Relaxed point defects in BaSi2O5 (Pnma)

Each is one defect in a periodic cell, named by the atoms that it adds and removes. Nearby atoms may have rearranged, and its site needn't be the most stable one. Unless it was free, the lattice is the bulk crystal's, which may come from another functional.

One interstitial H atom (Ba16HO80Si32, charge -1), loosely relaxed in r2SCAN:
129
Lattice="0 7.6986 -9.266 0 7.6986 9.266 13.5608 0 0" pbc="T T T"
O 3.833 7.28 -8.538
Si 9.329 7.367 -8.534
O 1.215 8.015 -8.173
O 7.952 8.024 -8.078
Si 2.505 7.334 -7.579
O 10.603 7.315 -7.556
O 2.99 8.106 -6.22
Si 11.173 8.234 -6.146
Ba 7.411 9.61 -5.968
O 12.497 7.299 -5.938
O 5.616 7.392 -5.824
Ba 0.564 9.603 -5.629
O 9.653 8.036 -5.405
Si 4.307 8.065 -5.253
H 11.609 9.159 -4.904
O 4.609 9.622 -4.836
O 8.918 5.751 -4.367
Si 9.266 4.204 -3.977
Si 9.234 7.328 -4.013
Si 9.288 11.89 -4.046
O 3.817 4.277 -3.912
O 3.82 7.297 -3.891
O 3.81 11.95 -3.911
Ba 12.952 5.816 -3.695
O 1.182 3.58 -3.529
O 1.18 7.989 -3.499
O 7.968 11.245 -3.456
O 1.174 11.256 -3.507
O 7.968 3.503 -3.409
O 7.927 7.98 -3.398
Ba 6.208 5.765 -3.302
O 10.57 7.303 -3.056
O 10.604 11.928 -3.076
O 10.598 4.272 -3.027
Si 2.495 4.228 -2.944
Si 2.497 7.336 -2.927
Si 2.493 11.911 -2.94
O 2.218 5.78 -2.494
O 11.335 1.921 -2.131
O 11.382 9.63 -2.04
Si 11.076 3.475 -1.678
Si 11.064 8.065 -1.695
Si 11.077 11.197 -1.689
O 2.985 3.427 -1.601
O 2.977 8.128 -1.577
O 2.981 11.124 -1.59
Ba 7.412 1.887 -1.268
Ba 7.388 9.637 -1.32
O 5.619 4.135 -1.201
O 5.609 7.407 -1.188
O 5.613 11.841 -1.207
O 12.4 4.107 -1.096
O 12.371 7.379 -1.128
O 12.389 11.88 -1.14
Ba 0.585 1.927 -0.994
Ba 0.563 9.64 -0.997
O 9.755 3.456 -0.713
O 9.738 8.117 -0.73
O 9.743 11.195 -0.737
Si 4.304 3.474 -0.632
Si 4.299 8.077 -0.615
Si 4.301 11.183 -0.623
O 4.594 1.92 -0.198
O 4.601 9.631 -0.186
O 8.922 5.797 0.173
O 8.986 13.504 0.285
Si 9.255 4.252 0.628
Si 9.25 7.339 0.622
Si 9.28 11.941 0.648
O 3.82 4.265 0.719
O 3.812 7.293 0.736
O 3.812 11.972 0.723
Ba 12.96 5.753 0.999
O 1.186 3.579 1.092
O 1.173 7.982 1.125
O 1.178 11.245 1.127
Ba 12.913 13.566 1.054
O 7.94 3.579 1.193
O 7.945 8.01 1.207
O 7.968 11.256 1.21
Ba 6.192 5.774 1.31
Ba 6.23 13.492 1.314
O 10.553 4.387 1.603
O 10.569 7.289 1.587
O 10.61 11.931 1.601
Si 2.498 4.219 1.686
Si 2.489 7.328 1.699
Si 2.486 11.924 1.687
O 2.217 5.772 2.135
O 2.2 13.479 2.116
O 11.236 1.966 2.187
O 11.364 9.605 2.531
Si 11.071 3.449 2.865
Si 11.068 8.049 2.946
O 2.984 3.424 3.031
O 2.975 8.121 3.047
O 2.982 11.14 3.039
Si 11.08 11.162 2.961
Ba 7.388 9.629 3.337
O 12.399 4.099 3.444
O 5.608 4.155 3.431
O 5.612 7.417 3.432
O 5.621 11.834 3.431
O 12.383 7.379 3.508
Ba 0.59 9.626 3.632
O 12.399 11.791 3.553
O 9.753 3.423 3.859
O 9.759 8.103 3.928
O 9.755 11.139 3.923
Si 4.301 3.475 3.999
Si 4.298 8.074 4.011
Si 4.301 11.185 4.006
O 4.585 9.629 4.443
O 8.995 5.757 4.818
Si 9.277 7.305 5.275
O 3.817 7.281 5.359
Ba 12.961 5.741 5.627
O 1.181 7.976 5.737
O 7.957 7.954 5.849
Ba 6.207 5.762 5.932
Si 2.493 7.323 6.323
O 10.589 7.261 6.251
O 2.212 5.768 6.756
Si 11.079 8.065 7.598
O 2.976 8.112 7.674
O 5.609 7.401 8.054
O 12.423 7.433 8.134
Si 4.3 8.064 8.636
O 9.786 8.099 8.589

One interstitial H atom (Ba32HO160Si64, charge +1), loosely relaxed in r2SCAN:
257
Lattice="-13.5608 0 9.266 13.5608 0 9.266 0 15.3973 9.266" pbc="T T T"
O 1.188 0.296 1.113
Si -2.481 0.375 2.935
O 2.981 0.416 3.046
O -1.167 4.147 3.5
Ba 0.589 1.917 3.632
O -3.809 0.412 3.893
Si 4.304 0.369 4.007
O 4.619 1.929 4.414
O 3.8 4.236 5.377
Ba -0.589 5.768 5.618
O 1.179 0.285 5.746
O 1.217 7.968 5.725
O -5.605 0.306 5.824
O 7.96 0.289 5.825
O 1.166 3.544 5.77
O -2.962 4.261 6.214
Si 2.481 4.19 6.351
Si 2.494 7.304 6.368
O 2.212 5.75 6.788
O -2.188 1.92 7.144
Si -2.487 0.365 7.571
Si -2.481 3.477 7.568
Si -2.482 8.066 7.567
O -10.58 0.415 7.68
O 2.965 0.408 7.685
O 2.977 3.404 7.697
O 2.965 8.101 7.714
Ba -6.18 1.921 7.941
Ba 7.384 1.883 7.978
O -1.169 4.138 8.146
O 5.609 4.068 8.141
O -7.948 4.152 8.087
O -1.169 7.407 8.147
O -1.154 11.84 8.122
Ba 0.58 1.904 8.286
Ba 0.591 9.628 8.277
O -3.813 0.41 8.532
O 9.776 0.455 8.526
O -3.805 3.435 8.532
O -3.811 8.114 8.528
Si -9.257 0.365 8.64
Si -9.265 3.47 8.639
Si 4.275 0.345 8.66
Si 4.272 3.432 8.698
Si 4.299 8.06 8.667
O -8.952 1.92 9.064
O 4.554 1.886 9.14
O 4.602 9.62 9.067
O -4.591 5.771 9.464
Si -4.284 4.213 9.886
Si 9.272 4.224 9.877
Si -4.292 7.33 9.882
O -9.746 4.248 9.998
O 3.793 4.259 10.019
O 3.818 7.284 10.023
O 3.816 11.961 9.986
Ba -0.568 13.491 10.241
Ba -0.594 5.765 10.262
O 1.169 0.261 10.394
O 7.971 0.299 10.437
O 1.161 3.554 10.397
O 1.175 7.986 10.394
O 1.182 11.26 10.373
O -5.605 0.295 10.464
O -5.606 3.553 10.451
O 7.964 3.562 10.465
Ba -7.332 5.694 10.484
O -5.608 7.987 10.469
O 7.93 7.962 10.503
Ba 6.189 5.759 10.626
O 10.598 4.271 10.839
O -2.961 7.286 10.837
O -2.954 11.988 10.82
O -2.973 4.258 10.861
Si -11.069 4.214 10.96
Si 2.47 4.215 10.982
Si 2.485 7.325 10.977
Si 2.495 11.918 10.954
Si 2.5 15.029 10.958
O -11.327 5.772 11.405
O 2.186 5.772 11.407
O 2.206 13.473 11.385
O -2.199 9.642 11.742
O -2.172 1.911 11.757
O 11.372 1.929 11.77
Si -2.481 0.36 12.196
Si -2.479 3.458 12.202
Si 11.078 3.486 12.194
Si -2.494 8.09 12.184
Si -2.458 11.204 12.169
O 2.973 0.4 12.314
O -10.599 3.421 12.313
O 2.958 3.424 12.329
O -10.385 8.052 12.314
O 2.966 8.111 12.33
O 2.977 11.128 12.304
Ba -6.102 9.849 12.455
Ba -6.187 1.902 12.573
Ba 7.376 1.928 12.58
Ba 7.373 9.618 12.588
O 5.6 4.13 12.708
O -7.981 4.195 12.704
O 5.603 7.397 12.723
O 5.61 11.832 12.7
O -7.954 11.854 12.683
O -1.143 11.852 12.747
O -1.177 4.134 12.786
O -1.204 7.433 12.811
O -1.168 15.113 12.781
Ba 0.588 1.915 12.905
Ba 0.594 9.626 12.905
O -7.773 7.487 12.978
O -3.853 8.147 13.102
O -3.777 11.178 13.143
O -3.804 0.416 13.16
O -3.798 3.375 13.171
O 9.757 3.438 13.16
O 9.765 8.118 13.168
Si 4.296 0.362 13.277
Si -9.274 3.48 13.269
Si 4.286 3.469 13.285
Si 4.29 8.066 13.292
Si -9.263 11.209 13.285
Si 4.295 11.174 13.275
Si -9.224 8.118 13.422
O 4.586 1.916 13.714
H -7 7.627 13.672
O 4.588 9.621 13.714
O -8.944 9.666 13.786
O -4.596 5.727 13.976
O 8.979 5.774 14.084
O -4.604 13.478 14.104
Si -4.427 7.3 14.369
Si -4.285 4.199 14.495
Si 9.276 4.22 14.515
Si 9.276 7.328 14.515
Si -4.267 11.93 14.516
Si 9.278 11.92 14.505
Si -4.292 15.036 14.518
O 3.808 4.263 14.634
O 3.806 7.279 14.643
O -9.752 12.006 14.62
O 3.811 11.961 14.626
O 3.821 14.996 14.634
O -9.702 7.266 14.706
O -5.89 7.871 14.711
Ba -0.608 5.782 14.911
Ba -0.578 13.482 14.889
O 1.183 0.297 15.017
O 1.167 3.56 15.021
O 1.173 7.995 15.046
O 1.175 11.252 15.025
O -5.59 3.547 15.107
O 7.962 3.559 15.091
O 7.96 7.992 15.083
O -5.566 11.215 15.067
O 7.965 11.261 15.086
Ba 6.198 5.771 15.193
Ba -7.357 13.495 15.219
Ba 6.195 13.469 15.206
Ba -7.407 5.555 15.379
O -2.979 4.296 15.476
O -3.248 7.348 15.486
O 10.594 7.276 15.484
O -2.947 11.985 15.476
O 10.611 11.96 15.456
O -2.97 14.985 15.48
Si 2.483 4.217 15.595
Si 2.487 7.322 15.609
Si -11.073 11.928 15.589
Si 2.492 11.913 15.594
Si 2.493 15.025 15.591
O 2.189 5.768 16.035
O -11.374 13.476 16.035
O 2.203 13.469 16.021
O -2.19 1.944 16.369
O -2.242 9.619 16.372
O 11.379 9.617 16.392
Si -2.473 0.391 16.815
Si -2.489 3.493 16.822
Si -2.596 8.076 16.799
Si -2.49 11.175 16.825
Si 11.096 11.176 16.807
O 2.977 3.425 16.942
O -10.578 11.125 16.928
O 2.973 11.122 16.947
O 2.979 8.097 16.967
Ba 7.384 9.633 17.174
Ba -6.219 9.661 17.229
O -7.954 7.389 17.349
O -1.285 7.359 17.314
O 5.634 7.404 17.313
O -7.946 11.831 17.323
O 5.606 11.839 17.325
O -7.946 15.098 17.328
O -1.174 4.148 17.403
O -1.166 11.802 17.414
O -1.176 15.097 17.413
O 5.6 15.097 17.353
Ba 0.594 1.93 17.52
Ba 0.58 9.611 17.519
O -3.809 3.439 17.789
O -3.871 8.163 17.826
O -3.82 11.148 17.777
O 9.772 11.139 17.769
Si 4.323 8.062 17.898
Si -9.264 11.176 17.901
Si 4.299 11.171 17.907
O 4.608 9.616 18.336
O -4.585 5.78 18.705
O -4.605 13.472 18.725
O 9.014 13.507 18.66
Si -4.3 11.915 19.141
Si 9.303 11.96 19.098
Si 9.296 15.05 19.133
Si -4.314 7.331 19.168
Si -4.295 15.024 19.152
O 3.879 7.258 19.26
O 3.817 11.947 19.266
O 3.795 14.934 19.265
O -9.736 14.984 19.264
Ba -0.592 5.782 19.519
Ba -0.59 13.457 19.53
O 1.17 3.581 19.643
O 1.263 8.026 19.713
O -5.615 11.237 19.698
O 1.182 11.233 19.654
O 7.972 11.322 19.666
Ba 6.194 13.509 19.808
Ba -7.368 13.47 19.851
O -2.976 7.284 20.11
O -2.977 11.958 20.103
O -2.971 14.971 20.112
O 10.605 14.989 20.11
Si 2.569 7.313 20.24
Si 2.495 11.895 20.228
Si 2.481 14.998 20.24
O 2.196 13.443 20.68
O -2.187 9.62 21.025
Si -2.482 8.067 21.461
Si -2.487 11.174 21.454
O 2.99 11.096 21.578
O -1.163 7.41 22.03
O -1.169 11.83 22.026
O -7.946 15.094 21.969
O -1.172 15.089 22.038
O 5.611 15.103 21.964
Ba 0.592 9.624 22.145
O -3.809 11.132 22.417
O -4.581 13.474 23.345
Si -4.286 15.027 23.779
O 3.816 14.973 23.897
Ba -0.582 13.479 24.151
O 1.186 11.257 24.265
O -2.965 14.984 24.744
Si 2.493 15.028 24.861
O -1.16 15.13 26.662
